Relaxed structures: P4/ncc Sr3SiO5(110) on Pca21 HfO2(210)

1 cell of Sr3SiO5(110) on 2 of HfO2(210), with [1-10] along [001]; the film is strained by +4.8% and +3.2% in the plane and −2.9% along its normal. The learned potential PET-MAD placed the film on the substrate, for up to three pairs of terminations. DFT then relaxed up to 6 Å on each side of the interface, with the rest of the substrate held and the rest of the film rigid, and the same atoms of each slab alone.

The interface (64 Hf, 208 O, 16 Si and 48 Sr atoms), relaxed in r2SCAN+rVV10:
336
Lattice="10.0742 0 0 0 11.3077 0 0 0 51.2" pbc="T T F"
O 1.145 0.818 6.693
O 6.182 0.818 6.693
O 0.89 6.325 6.694
O 5.927 6.325 6.694
Hf 0.137 10.591 7.364
Hf 5.174 10.591 7.364
Hf 2.059 5.002 7.52
Hf 7.096 5.002 7.52
O 1.354 8.991 7.477
O 6.391 8.991 7.477
O 3.919 8.879 7.634
O 8.956 8.879 7.634
O 0.923 3.382 7.661
O 3.427 3.358 7.74
O 5.96 3.382 7.661
O 8.464 3.358 7.74
O 3.421 0.025 8.051
O 8.458 0.025 8.051
Hf 2.258 1.742 8.083
Hf 7.295 1.742 8.083
Hf 0.121 7.396 8.203
Hf 5.158 7.396 8.203
O 3.447 6.15 8.408
O 8.484 6.15 8.408
Hf 2.619 9.496 9.07
Hf 7.656 9.496 9.07
O 0.978 5.498 9.213
O 6.015 5.498 9.213
O 0.901 10.839 9.172
O 5.938 10.839 9.172
Hf 4.829 3.634 9.356
Hf 9.866 3.634 9.356
O 1.148 2.039 9.784
O 6.185 2.039 9.784
O 1.318 8.009 9.907
O 6.355 8.009 9.907
O 3.681 1.97 9.982
O 8.718 1.97 9.982
O 3.848 7.971 10.094
O 8.885 7.971 10.094
O 3.191 4.414 10.401
O 8.228 4.414 10.401
Hf 2.591 6.344 10.431
Hf 7.629 6.344 10.431
O 3.268 10.613 10.706
O 8.305 10.613 10.706
Hf 4.982 0.486 10.754
Hf 10.019 0.486 10.754
O 0.644 3.852 11.421
O 5.681 3.852 11.421
Hf 2.443 2.752 11.489
Hf 7.48 2.752 11.489
Hf 0.015 8.207 11.774
Hf 5.052 8.207 11.774
O 0.719 10.094 11.782
O 5.756 10.094 11.782
O 1.261 6.49 12.089
O 6.298 6.49 12.089
O 3.779 6.416 12.23
O 8.816 6.416 12.23
O 1.261 1.196 12.277
O 6.298 1.196 12.277
O 3.779 1.123 12.418
O 8.816 1.123 12.418
O 3.213 8.821 12.697
O 8.25 8.821 12.697
Hf 2.522 10.729 12.722
Hf 7.559 10.729 12.722
O 3.213 3.809 13.032
O 8.25 3.809 13.032
Hf 0.003 4.918 13.025
Hf 5.04 4.918 13.025
Hf 2.522 7.142 13.798
Hf 7.559 7.142 13.798
O 0.694 8.252 13.792
O 5.731 8.252 13.792
Hf 0.003 1.331 14.101
Hf 5.04 1.331 14.101
O 0.694 3.239 14.126
O 5.731 3.239 14.126
O 1.261 10.938 14.405
O 6.298 10.938 14.405
O 3.779 10.864 14.546
O 8.816 10.864 14.546
O 1.261 5.644 14.593
O 6.298 5.644 14.593
O 3.779 5.571 14.734
O 8.816 5.571 14.734
O 3.213 1.961 15.014
O 8.25 1.961 15.014
Hf 2.522 3.869 15.038
Hf 7.559 3.869 15.038
O 3.213 8.257 15.348
O 8.25 8.257 15.348
Hf 0.003 9.366 15.341
Hf 5.04 9.366 15.341
Hf 2.522 0.283 16.114
Hf 7.559 0.283 16.114
O 0.694 1.392 16.108
O 5.731 1.392 16.108
Hf 0.003 5.779 16.417
Hf 5.04 5.779 16.417
O 0.694 7.687 16.442
O 5.731 7.687 16.442
O 1.261 4.078 16.721
O 6.298 4.078 16.721
O 3.779 4.004 16.862
O 8.816 4.004 16.862
O 1.261 10.092 16.909
O 6.298 10.092 16.909
O 3.779 10.018 17.05
O 8.816 10.018 17.05
O 3.213 6.409 17.329
O 8.25 6.409 17.329
Hf 2.522 8.317 17.354
Hf 7.559 8.317 17.354
O 3.213 1.397 17.664
O 8.25 1.397 17.664
Hf 0.003 2.506 17.657
Hf 5.04 2.506 17.657
Hf 2.522 4.73 18.43
Hf 7.559 4.73 18.43
O 0.694 5.839 18.424
O 5.731 5.839 18.424
Hf 0.003 10.227 18.733
Hf 5.04 10.227 18.733
O 0.694 0.827 18.758
O 5.731 0.827 18.758
O 1.261 8.525 19.037
O 6.298 8.525 19.037
O 1.261 3.232 19.225
O 6.298 3.232 19.225
O 3.779 8.452 19.178
O 8.816 8.452 19.178
O 8.806 3.13 19.391
O 3.785 3.151 19.397
Hf 2.515 1.449 19.67
Hf 7.545 1.45 19.689
O 3.239 10.856 19.659
O 8.344 10.873 19.773
Hf 4.985 6.897 19.947
O 3.159 5.796 20.005
O 8.21 5.784 20
Hf 10.011 6.91 19.969
Hf 2.518 9.158 20.718
O 5.875 10.376 20.737
Hf 7.554 9.164 20.78
O 0.809 10.337 20.801
Hf 5.051 3.322 21.045
Hf 10.041 3.401 21.07
O 5.682 5.221 21.086
O 0.663 5.261 21.069
O 1.237 1.763 21.31
O 6.334 1.733 21.381
O 6.244 7.671 21.435
O 3.792 1.567 21.48
O 8.813 1.6 21.541
O 1.169 7.725 21.477
O 3.704 7.545 21.613
O 8.7 7.489 21.683
O 8.286 4.045 22.085
Hf 7.397 5.882 22.134
Hf 2.332 6.027 22.065
O 3.35 4.077 22.177
Hf 10.019 0.135 22.287
O 3.595 9.971 22.281
Hf 5.16 0.15 22.374
O 8.664 9.876 22.485
Hf 2.444 2.167 23.034
O 0.658 3.451 23.142
Hf 7.709 2.342 23.224
O 5.874 3.436 23.241
Hf 4.963 7.916 23.18
O 6.114 9.68 23.345
Hf 9.685 7.934 23.415
O 1.401 0.491 23.585
O 5.978 6.246 23.641
O 0.949 6.314 23.651
O 6.418 0.865 23.814
O 3.477 6.288 23.776
O 3.837 0.69 23.925
O 8.578 6.16 23.907
O 8.886 0.695 23.998
Hf 4.426 4.549 24.047
O 1.099 9.16 23.974
Hf 2.775 10.21 24.206
Hf 9.927 4.81 24.49
Hf 7.576 10.552 24.47
O 2.949 3.229 24.625
O 4.057 8.725 24.749
O 8.435 3.426 24.837
O 8.668 8.892 25.023
O 4.626 4.617 26.007
Sr 3.369 1.413 26.179
Sr 3.738 6.857 26.179
O 2.618 10.466 26.156
Sr 6.665 3.639 26.389
Sr 0.534 9.43 26.409
O 0.343 5.453 26.46
O 7.088 11.092 26.473
O 1.295 2.1 27.243
O 5.797 7.635 27.202
O 5.353 1.75 27.43
O 1.889 7.54 27.526
Si 6.58 0.722 27.772
Si 0.708 6.427 27.795
Sr 7.745 9.021 27.985
Sr 4.055 9.646 28.046
Sr 9.461 3.508 28.164
Sr 3.093 3.912 28.155
O 7.084 5.26 28.154
O 0.142 10.991 28.247
O 7.705 1.778 28.334
O 9.567 7.392 28.301
Si 1.183 0.947 28.403
Si 6.006 6.493 28.356
O 4.558 5.775 28.645
O 2.674 0.315 28.659
O 1.142 5.307 28.937
O 6.148 10.888 28.892
O 6.502 7.419 29.617
O 0.677 1.857 29.673
Sr 6.225 3.592 29.896
Sr 0.981 9.234 29.879
O 3.606 8.982 30.416
Sr 8.7 0.72 30.459
O 3.597 3.317 30.453
O 8.666 3.968 30.54
Sr 8.596 6.462 30.498
O 8.623 9.53 30.526
Sr 3.679 6.533 30.71
Sr 3.53 0.875 30.755
Sr 6.189 9.323 31.035
Sr 1.01 3.688 31.12
O 6.442 1.789 31.642
O 5.805 5.369 31.644
O 0.77 7.449 31.647
O 1.405 11.026 31.643
O 9.884 1.752 32.622
O 2.357 5.406 32.623
O 7.394 7.409 32.624
O 4.85 11.063 32.625
Si 1.084 0.738 32.892
Si 6.125 0.77 32.892
Sr 4.22 3.582 32.893
Sr 8.024 3.579 32.894
Si 1.086 6.424 32.894
Si 6.122 6.39 32.893
Sr 2.986 9.235 32.893
Sr 9.257 9.234 32.893
O 2.358 1.754 33.162
O 9.883 5.412 33.161
O 4.848 7.404 33.163
O 7.397 11.061 33.162
O 5.806 1.795 34.138
O 6.442 5.37 34.142
O 1.405 7.444 34.143
O 0.767 11.021 34.139
Sr 1.084 3.581 34.667
Sr 6.123 9.234 34.668
Sr 8.64 0.726 35.264
Sr 3.607 0.781 35.261
O 8.643 3.203 35.263
O 3.604 3.957 35.263
Sr 3.604 6.434 35.266
Sr 8.64 6.38 35.264
O 8.643 8.858 35.264
O 3.605 9.613 35.263
Sr 6.123 3.58 35.859
Sr 1.084 9.235 35.859
O 1.405 1.789 36.383
O 0.768 5.369 36.385
O 5.807 7.449 36.388
O 6.442 11.026 36.384
O 4.847 1.752 37.363
O 7.395 5.406 37.364
O 2.357 7.409 37.365
O 9.887 11.063 37.366
Si 6.122 0.738 37.633
Si 1.087 0.77 37.633
Sr 2.987 3.579 37.635
Sr 9.257 3.582 37.634
Si 1.085 6.39 37.634
Si 6.123 6.424 37.635
Sr 4.219 9.234 37.634
Sr 8.023 9.235 37.634
O 7.395 1.754 37.903
O 4.846 5.412 37.902
O 9.885 7.404 37.904
O 2.36 11.061 37.903
O 0.769 1.795 38.879
O 1.405 5.37 38.883
O 6.442 7.444 38.884
O 5.805 11.021 38.88
Sr 6.122 3.581 39.408
Sr 1.086 9.234 39.409
O 8.487 3.868 39.937
O 8.795 9.521 39.936
Sr 3.617 0.711 39.991
Sr 8.64 0.732 39.969
O 3.643 3.208 39.982
Sr 3.593 6.367 39.99
Sr 8.645 6.388 39.973
O 3.566 8.864 39.984
Sr 1.025 3.552 40.604
Sr 6.184 9.207 40.605
O 5.641 5.45 41.175
O 1.568 11.104 41.174
O 6.116 2.027 41.625
O 1.084 7.678 41.614
O 9.771 1.672 41.943
O 7.513 7.325 41.947
O 2.389 5.307 42.067
O 9.867 5.313 42.08
O 4.818 10.959 42.067
O 7.416 10.973 42.073
Sr 4.194 3.599 42.26
Sr 3.013 9.25 42.259
Si 6.108 0.604 42.45
Si 1.079 0.85 42.359
Sr 7.991 3.683 42.396
Si 1.099 6.26 42.447
Si 6.128 6.504 42.361
Sr 9.286 9.336 42.395
O 2.164 2.078 42.613
O 5.043 7.732 42.611
O 6.495 5.541 43.618
O 0.711 11.192 43.615
O 6.231 0.767 44.063
O 0.976 6.435 44.058
Sr 1.112 3.841 44.169
Sr 6.086 9.497 44.176
Sr 8.696 0.899 44.382
Sr 8.585 6.562 44.377
O 9.1 3.219 44.515
O 8.174 8.883 44.517

The strained slab of P4/ncc Sr3SiO5(110) alone (80 O, 16 Si and 48 Sr atoms), relaxed in r2SCAN+rVV10:
144
Lattice="10.0742 0 0 0 11.3077 0 0 0 32" pbc="T T F"
O 4.063 3.931 6.754
O 3.155 9.564 6.755
Sr 3.561 0.577 6.902
Sr 3.659 6.251 6.903
Sr 6.152 3.318 7.102
Sr 1.06 8.968 7.102
O 6.023 0.748 7.189
O 1.194 6.405 7.192
O 1.467 1.599 7.622
O 5.759 7.262 7.63
O 7.212 5.077 8.645
O 0.008 10.729 8.646
Si 6.145 0.9 8.805
Si 1.073 6.553 8.807
Si 1.095 0.65 8.89
Sr 2.951 3.459 8.86
Si 6.127 6.306 8.893
Sr 4.267 9.111 8.868
Sr 9.225 3.564 9.008
Sr 8.066 9.216 9.009
O 4.832 1.833 9.184
O 7.431 1.853 9.19
O 2.387 7.483 9.189
O 9.862 7.508 9.195
O 4.745 5.488 9.314
O 2.477 11.137 9.311
O 1.083 5.129 9.631
O 6.133 10.785 9.63
O 0.609 1.708 10.07
O 6.615 7.36 10.077
Sr 6.054 3.608 10.65
Sr 1.165 9.262 10.651
Sr 3.622 0.768 11.29
Sr 8.628 0.791 11.269
O 3.456 3.289 11.317
O 8.681 3.943 11.277
Sr 3.599 6.42 11.292
Sr 8.668 6.444 11.275
O 3.765 8.942 11.319
O 8.612 9.598 11.277
Sr 1.075 3.553 11.837
Sr 6.146 9.209 11.84
O 6.448 1.792 12.379
O 5.811 5.371 12.381
O 0.775 7.451 12.384
O 1.41 11.028 12.38
O 9.89 1.754 13.359
O 2.363 5.408 13.361
O 7.4 7.411 13.361
O 4.855 11.065 13.362
Si 1.09 0.74 13.629
Si 6.13 0.772 13.629
Sr 4.225 3.584 13.63
Sr 8.03 3.582 13.631
Si 1.091 6.426 13.631
Si 6.128 6.393 13.63
Sr 2.992 9.237 13.63
Sr 9.262 9.236 13.63
O 2.363 1.756 13.899
O 9.889 5.414 13.898
O 4.853 7.406 13.9
O 7.402 11.063 13.899
O 5.812 1.797 14.875
O 6.448 5.372 14.879
O 1.411 7.447 14.88
O 0.773 11.024 14.876
Sr 1.09 3.583 15.404
Sr 6.128 9.236 15.405
Sr 8.646 0.728 16.002
Sr 3.612 0.783 15.998
O 8.648 3.205 16
O 3.61 3.96 16
Sr 3.61 6.437 16.003
Sr 8.646 6.383 16.001
O 8.648 8.861 16.002
O 3.61 9.615 16
Sr 6.128 3.583 16.596
Sr 1.09 9.237 16.596
O 1.41 1.792 17.12
O 0.773 5.371 17.122
O 5.812 7.451 17.125
O 6.448 11.028 17.121
O 4.853 1.754 18.1
O 7.4 5.408 18.102
O 2.363 7.411 18.102
O 9.892 11.065 18.103
Si 6.127 0.74 18.37
Si 1.093 0.772 18.37
Sr 2.993 3.582 18.372
Sr 9.262 3.584 18.371
Si 1.091 6.393 18.371
Si 6.129 6.426 18.372
Sr 4.225 9.236 18.371
Sr 8.029 9.237 18.371
O 7.4 1.756 18.64
O 4.852 5.414 18.639
O 9.89 7.406 18.641
O 2.365 11.063 18.64
O 0.775 1.797 19.616
O 1.41 5.372 19.62
O 6.448 7.447 19.621
O 5.81 11.024 19.617
Sr 6.127 3.583 20.145
Sr 1.091 9.236 20.146
Sr 3.622 0.713 20.728
Sr 8.646 0.735 20.706
O 3.648 3.21 20.72
O 8.492 3.87 20.674
Sr 3.598 6.37 20.727
Sr 8.651 6.39 20.71
O 3.571 8.866 20.721
O 8.801 9.524 20.673
Sr 1.031 3.555 21.341
Sr 6.189 9.209 21.342
O 5.646 5.452 21.912
O 1.573 11.106 21.912
O 6.122 2.03 22.362
O 1.089 7.68 22.351
O 9.777 1.674 22.68
O 7.519 7.327 22.684
O 2.394 5.31 22.805
O 9.873 5.315 22.817
O 4.824 10.961 22.804
O 7.422 10.976 22.81
Sr 4.199 3.601 22.997
Sr 3.019 9.252 22.996
Si 1.085 0.852 23.096
Sr 7.997 3.685 23.134
Si 6.133 6.506 23.098
Sr 9.291 9.338 23.132
Si 6.113 0.607 23.187
Si 1.105 6.262 23.184
O 5.049 7.734 23.348
O 2.17 2.08 23.351
O 6.501 5.544 24.355
O 0.716 11.195 24.352
O 6.237 0.769 24.8
O 0.981 6.438 24.795
Sr 1.118 3.843 24.906
Sr 6.092 9.499 24.913
Sr 8.702 0.901 25.119
Sr 8.59 6.565 25.114
O 9.106 3.221 25.253
O 8.18 8.885 25.254

The interface (64 Hf, 208 O, 16 Si and 48 Sr atoms), relaxed in r2SCAN+rVV10:
336
Lattice="10.0742 0 0 0 11.3077 0 0 0 53.76" pbc="T T F"
O 1.145 0.818 7.453
O 6.182 0.818 7.453
O 0.89 6.325 7.455
O 5.927 6.325 7.455
Hf 0.137 10.591 8.124
Hf 5.174 10.591 8.124
O 1.354 8.991 8.238
O 6.391 8.991 8.238
Hf 2.059 5.002 8.281
Hf 7.096 5.002 8.281
O 0.923 3.382 8.421
O 5.96 3.382 8.421
O 3.919 8.879 8.394
O 8.956 8.879 8.394
O 3.427 3.358 8.5
O 8.464 3.358 8.5
O 3.421 0.025 8.811
O 8.458 0.025 8.811
Hf 2.258 1.742 8.844
Hf 7.295 1.742 8.844
Hf 0.121 7.396 8.964
Hf 5.158 7.396 8.964
O 3.447 6.15 9.168
O 8.484 6.15 9.168
Hf 2.619 9.496 9.83
Hf 7.656 9.496 9.83
O 0.901 10.839 9.933
O 5.938 10.839 9.933
O 0.978 5.498 9.974
O 6.015 5.498 9.974
Hf 4.829 3.634 10.117
Hf 9.866 3.634 10.117
O 1.148 2.039 10.544
O 6.185 2.039 10.544
O 3.681 1.97 10.743
O 8.718 1.97 10.743
O 1.318 8.009 10.667
O 6.355 8.009 10.667
O 3.848 7.971 10.855
O 8.885 7.971 10.855
O 3.191 4.414 11.162
O 8.228 4.414 11.162
Hf 2.591 6.344 11.192
Hf 7.629 6.344 11.192
Hf 4.982 0.486 11.515
Hf 10.019 0.486 11.515
O 3.268 10.613 11.467
O 8.305 10.613 11.467
Hf 2.443 2.752 12.25
Hf 7.48 2.752 12.25
O 0.644 3.852 12.181
O 5.681 3.852 12.181
Hf 0.015 8.207 12.534
Hf 5.052 8.207 12.534
O 0.719 10.094 12.542
O 5.756 10.094 12.542
O 1.261 6.49 12.85
O 6.298 6.49 12.85
O 1.261 1.196 13.037
O 6.298 1.196 13.037
O 3.779 6.416 12.991
O 8.816 6.416 12.991
O 3.779 1.123 13.178
O 8.816 1.123 13.178
O 3.213 8.821 13.458
O 8.25 8.821 13.458
Hf 2.522 10.729 13.483
Hf 7.559 10.729 13.483
O 3.213 3.809 13.792
O 8.25 3.809 13.792
Hf 0.003 4.918 13.785
Hf 5.04 4.918 13.785
Hf 2.522 7.142 14.559
Hf 7.559 7.142 14.559
O 0.694 8.252 14.552
O 5.731 8.252 14.552
Hf 0.003 1.331 14.862
Hf 5.04 1.331 14.862
O 0.694 3.239 14.886
O 5.731 3.239 14.886
O 1.261 10.938 15.166
O 6.298 10.938 15.166
O 3.779 10.864 15.307
O 8.816 10.864 15.307
O 1.261 5.644 15.353
O 6.298 5.644 15.353
O 3.779 5.571 15.495
O 8.816 5.571 15.495
O 3.213 1.961 15.774
O 8.25 1.961 15.774
Hf 2.522 3.869 15.799
Hf 7.559 3.869 15.799
O 3.213 8.257 16.108
O 8.25 8.257 16.108
Hf 0.003 9.366 16.101
Hf 5.04 9.366 16.101
Hf 2.522 0.283 16.875
Hf 7.559 0.283 16.875
O 0.694 1.392 16.868
O 5.731 1.392 16.868
Hf 0.003 5.779 17.178
Hf 5.04 5.779 17.178
O 0.694 7.687 17.202
O 5.731 7.687 17.202
O 1.261 4.078 17.482
O 6.298 4.078 17.482
O 3.779 4.004 17.623
O 8.816 4.004 17.623
O 1.261 10.092 17.669
O 6.298 10.092 17.669
O 3.779 10.018 17.811
O 8.816 10.018 17.811
O 3.213 6.409 18.09
O 8.25 6.409 18.09
Hf 2.522 8.317 18.115
Hf 7.559 8.317 18.115
O 3.213 1.397 18.424
O 8.25 1.397 18.424
Hf 0.003 2.506 18.417
Hf 5.04 2.506 18.417
Hf 2.522 4.73 19.191
Hf 7.559 4.73 19.191
O 0.694 5.839 19.184
O 5.731 5.839 19.184
O 0.694 0.827 19.518
O 5.731 0.827 19.518
Hf 0.003 10.227 19.494
Hf 5.04 10.227 19.494
O 1.261 8.525 19.798
O 6.298 8.525 19.798
O 3.779 8.452 19.939
O 8.816 8.452 19.939
O 1.261 3.232 19.986
O 6.298 3.232 19.986
O 3.78 3.136 20.174
O 8.816 3.13 20.161
Hf 2.543 1.421 20.441
Hf 7.551 1.437 20.457
O 3.256 10.854 20.468
O 8.303 10.866 20.47
Hf 4.947 6.909 20.691
Hf 10.018 6.913 20.744
O 3.121 5.784 20.781
O 8.196 5.792 20.771
Hf 2.483 9.168 21.532
Hf 7.541 9.184 21.51
O 5.83 10.385 21.471
O 0.776 10.328 21.562
Hf 0.084 3.252 21.748
Hf 5.083 3.329 21.82
O 5.676 5.247 21.79
O 0.63 5.224 21.924
O 1.335 1.629 22.101
O 6.388 1.749 22.136
O 6.189 7.7 22.163
O 3.85 1.577 22.309
O 8.896 1.6 22.328
O 1.164 7.697 22.26
O 3.661 7.511 22.403
O 8.701 7.572 22.384
Hf 7.301 6.034 22.787
O 8.517 4.119 22.914
Hf 2.348 5.973 22.892
O 3.431 4.104 22.979
Hf 5.074 0.064 23.114
Hf 0.072 0.084 23.218
O 3.487 9.93 23.156
O 8.614 9.944 23.159
O 0.935 3.4 23.792
O 6.012 3.603 23.847
Hf 2.617 2.176 23.928
Hf 7.701 2.308 23.973
Hf 4.702 8.082 24.037
O 6.012 9.638 23.984
Hf 9.756 8.05 24.113
O 5.917 6.459 24.418
O 6.342 0.893 24.509
Hf 9.719 4.709 24.479
O 8.48 6.305 24.471
O 0.896 6.371 24.477
O 0.96 9.594 24.452
O 1.387 0.741 24.6
O 3.438 6.251 24.656
O 3.854 0.531 24.785
O 8.829 0.72 24.756
Hf 4.586 4.581 24.876
Hf 7.506 10.473 25.057
Hf 2.548 10.479 25.438
O 3.418 3.084 25.473
O 8.472 3.585 25.498
O 8.604 8.785 25.651
O 3.779 8.853 25.679
Sr 7.251 5.836 26.437
O 5.176 4.748 26.738
O 6.478 10.489 26.69
Sr 5.109 1.253 26.826
Sr 3.849 6.792 27.144
O 2.533 11.241 27.412
Sr 7.83 9.158 27.93
O 7.023 1.875 28.178
O 2.017 7.675 28.292
O 6.274 7.301 28.445
O 7.974 5.227 28.54
Si 2.505 0.81 28.917
O 3.817 1.777 28.969
Sr 9.447 3.43 29.135
Sr 5.462 3.816 29.201
O 8.649 11.066 29.226
O 1.191 1.678 29.324
Sr 4.404 9.364 29.308
Si 7.364 0.805 29.356
Si 7.362 6.452 29.422
O 3.583 5.895 29.538
Si 2.083 6.596 29.539
Sr 0.611 9.464 29.496
O 1.002 5.39 29.578
O 6.123 11.046 29.672
O 8.498 7.584 29.797
O 2.647 10.877 30.031
O 7.649 1.817 30.629
O 6.675 5.68 30.663
O 1.86 7.599 30.815
Sr 2.33 3.626 30.914
Sr 7.454 9.405 31.206
Sr 4.887 0.867 31.596
O 4.806 3.328 31.594
O 9.785 3.812 31.636
O 4.822 8.975 31.6
Sr 9.84 0.997 31.659
Sr 9.873 6.394 31.7
O 9.96 9.81 31.741
Sr 4.688 6.492 31.794
Sr 7.319 3.682 32.203
Sr 2.299 9.377 32.335
O 1.985 1.873 32.801
O 2.622 5.452 32.804
O 7.657 7.533 32.807
O 7.022 11.11 32.802
O 8.617 1.836 33.782
O 6.069 5.49 33.783
O 1.033 7.492 33.784
O 3.577 11.147 33.785
Si 7.342 0.822 34.052
Si 2.302 0.854 34.051
Sr 0.403 3.663 34.053
Sr 4.207 3.666 34.053
Si 2.305 6.474 34.053
Si 7.341 6.508 34.053
Sr 5.441 9.319 34.053
Sr 9.245 9.318 34.053
O 6.069 1.838 34.322
O 8.618 5.496 34.32
O 3.579 7.488 34.323
O 1.03 11.145 34.322
O 2.62 1.879 35.298
O 1.985 5.454 35.302
O 7.022 7.528 35.303
O 7.659 11.105 35.299
Sr 7.342 3.665 35.827
Sr 2.304 9.318 35.828
Sr 9.861 0.809 36.424
Sr 4.82 0.865 36.421
O 9.859 3.287 36.422
O 4.823 4.041 36.423
Sr 4.823 6.518 36.426
Sr 9.861 6.464 36.423
O 9.859 8.942 36.424
O 4.822 9.697 36.423
Sr 2.304 3.664 37.019
Sr 7.343 9.319 37.019
O 7.022 1.873 37.542
O 7.659 5.452 37.545
O 2.62 7.533 37.548
O 1.985 11.11 37.543
O 3.58 1.836 38.523
O 1.032 5.49 38.524
O 6.07 7.492 38.525
O 8.614 11.147 38.526
Si 2.305 0.822 38.793
Si 7.339 0.854 38.792
Sr 5.44 3.663 38.794
Sr 9.244 3.666 38.794
Si 2.304 6.508 38.794
Si 7.342 6.474 38.794
Sr 0.404 9.319 38.794
Sr 4.208 9.318 38.794
O 1.032 1.838 39.063
O 3.581 5.496 39.062
O 8.616 7.488 39.064
O 6.067 11.145 39.063
O 7.657 1.879 40.039
O 7.022 5.454 40.043
O 1.985 7.528 40.044
O 2.622 11.105 40.04
Sr 2.305 3.665 40.568
Sr 7.341 9.318 40.569
Sr 9.894 0.883 41.109
O 4.731 3.377 41.093
O 9.916 3.963 41.121
Sr 4.834 6.451 41.108
Sr 4.831 0.809 41.197
Sr 9.803 6.506 41.189
O 4.8 8.946 41.198
O 9.894 9.733 41.234
Sr 7.36 3.659 41.807
Sr 2.3 9.289 41.768
O 7.555 7.592 42.196
O 7.002 10.948 42.275
O 2.04 1.894 42.406
O 2.695 5.459 42.535
O 6.024 5.572 43.13
O 8.687 1.632 43.205
O 6.081 1.931 43.227
O 0.9 7.427 43.267
O 3.539 11.069 43.336
Si 7.245 0.822 43.404
Sr 4.415 3.692 43.409
O 8.642 5.461 43.43
Si 7.347 6.482 43.407
Sr 0.235 3.616 43.488
Sr 5.453 9.24 43.512
Sr 9.018 9.362 43.565
Si 2.465 0.971 43.704
Si 2.263 6.566 43.67
O 3.373 7.768 43.896
O 1.171 0.114 44.265
O 7.395 7.452 44.714
O 3.006 2.062 44.815
O 7.369 11.251 44.771
O 1.899 5.686 45.036
Sr 2.184 9.474 45.296
Sr 9.625 6.721 45.486
Sr 9.415 0.831 45.648
O 0.061 9.015 45.743
O 0.085 3.049 45.931
Sr 2.13 3.639 46.322

The strained slab of P4/ncc Sr3SiO5(110) alone (80 O, 16 Si and 48 Sr atoms), relaxed in r2SCAN+rVV10:
144
Lattice="10.0742 0 0 0 11.3077 0 0 0 33.6" pbc="T T F"
Sr 7.16 3.7 6.898
O 5.123 4.335 7.275
O 5.061 9.547 7.472
Sr 4.382 6.56 7.597
Sr 4.582 0.542 7.765
Sr 7.187 9.184 8.034
O 6.916 1.635 8.161
O 8.016 5.276 8.401
O 2.321 7.423 8.475
O 2.341 11.171 8.516
O 6.189 7.221 9.032
O 8.45 10.905 9.331
Si 7.304 0.767 9.531
Si 7.505 6.363 9.536
Sr 5.263 3.735 9.709
Sr 3.961 9.248 9.704
Sr 0.441 9.407 9.739
Si 2.308 0.836 9.823
O 3.621 1.84 9.793
Sr 9.448 3.651 9.814
Si 2.202 6.525 9.831
O 8.585 7.574 9.88
O 5.963 11.158 9.905
O 1.035 5.416 10.001
O 3.645 5.713 10.011
O 0.997 1.767 10.088
O 7.686 1.881 10.674
O 7.114 5.424 10.83
O 1.982 7.695 10.979
O 2.506 11.037 11.041
Sr 2.325 3.675 11.408
Sr 7.347 9.348 11.464
Sr 4.767 0.826 12.022
Sr 9.866 6.511 12.036
O 4.856 8.919 12.004
O 9.841 9.696 12.04
Sr 9.882 0.892 12.114
O 4.868 3.373 12.08
O 9.776 3.932 12.12
Sr 4.86 6.446 12.111
Sr 7.332 3.643 12.607
Sr 2.297 9.32 12.731
O 1.987 1.882 13.176
O 2.625 5.461 13.178
O 7.66 7.541 13.181
O 7.025 11.118 13.177
O 8.619 1.844 14.156
O 6.072 5.498 14.157
O 1.035 7.501 14.158
O 3.58 11.155 14.159
Si 7.345 0.83 14.426
Si 2.305 0.862 14.426
Sr 0.405 3.671 14.428
Sr 4.21 3.674 14.427
Si 2.307 6.482 14.427
Si 7.344 6.516 14.428
Sr 5.443 9.327 14.427
Sr 9.247 9.326 14.427
O 6.072 1.846 14.696
O 8.62 5.504 14.695
O 3.582 7.496 14.697
O 1.033 11.153 14.696
O 2.623 1.887 15.672
O 1.988 5.462 15.676
O 7.025 7.537 15.677
O 7.662 11.114 15.673
Sr 7.345 3.673 16.201
Sr 2.307 9.326 16.202
Sr 9.864 0.818 16.799
Sr 4.823 0.873 16.795
O 9.861 3.295 16.797
O 4.825 4.05 16.797
Sr 4.825 6.527 16.8
Sr 9.863 6.473 16.798
O 9.861 8.951 16.799
O 4.825 9.705 16.797
Sr 2.307 3.673 17.393
Sr 7.345 9.327 17.393
O 7.025 1.882 17.917
O 7.662 5.461 17.919
O 2.623 7.541 17.922
O 1.988 11.118 17.918
O 3.582 1.844 18.897
O 1.035 5.498 18.899
O 6.072 7.501 18.899
O 8.617 11.155 18.9
Si 2.308 0.83 19.167
Si 7.342 0.862 19.167
Sr 5.442 3.671 19.169
Sr 9.247 3.674 19.168
Si 2.307 6.516 19.169
Si 7.345 6.482 19.168
Sr 0.406 9.327 19.168
Sr 4.21 9.326 19.168
O 1.035 1.846 19.437
O 3.583 5.504 19.436
O 8.619 7.496 19.438
O 6.07 11.153 19.437
O 7.66 1.887 20.413
O 7.025 5.462 20.417
O 1.987 7.537 20.418
O 2.625 11.114 20.414
Sr 2.308 3.673 20.942
Sr 7.344 9.326 20.943
Sr 9.896 0.892 21.483
O 4.734 3.385 21.467
O 9.919 3.971 21.495
Sr 4.837 6.46 21.483
Sr 4.833 0.817 21.572
Sr 9.805 6.514 21.563
O 4.802 8.954 21.573
O 9.897 9.741 21.608
Sr 2.303 9.297 22.142
Sr 7.362 3.667 22.181
O 7.558 7.6 22.57
O 7.004 10.957 22.649
O 2.043 1.903 22.78
O 2.697 5.467 22.909
O 6.027 5.58 23.505
O 8.69 1.64 23.579
O 6.083 1.939 23.601
O 0.903 7.435 23.641
O 3.542 11.077 23.71
Si 7.247 0.83 23.779
Sr 4.417 3.7 23.783
O 8.645 5.469 23.804
Si 7.35 6.49 23.782
Sr 0.238 3.624 23.863
Sr 5.456 9.249 23.887
Sr 9.021 9.37 23.939
Si 2.266 6.574 24.044
Si 2.468 0.98 24.079
O 3.376 7.776 24.27
O 1.174 0.122 24.64
O 7.397 7.46 25.089
O 7.372 11.259 25.145
O 3.009 2.071 25.189
O 1.902 5.694 25.41
Sr 2.187 9.482 25.671
Sr 9.627 6.729 25.86
Sr 9.418 0.839 26.022
O 0.064 9.024 26.118
O 0.088 3.057 26.305
Sr 2.132 3.647 26.696
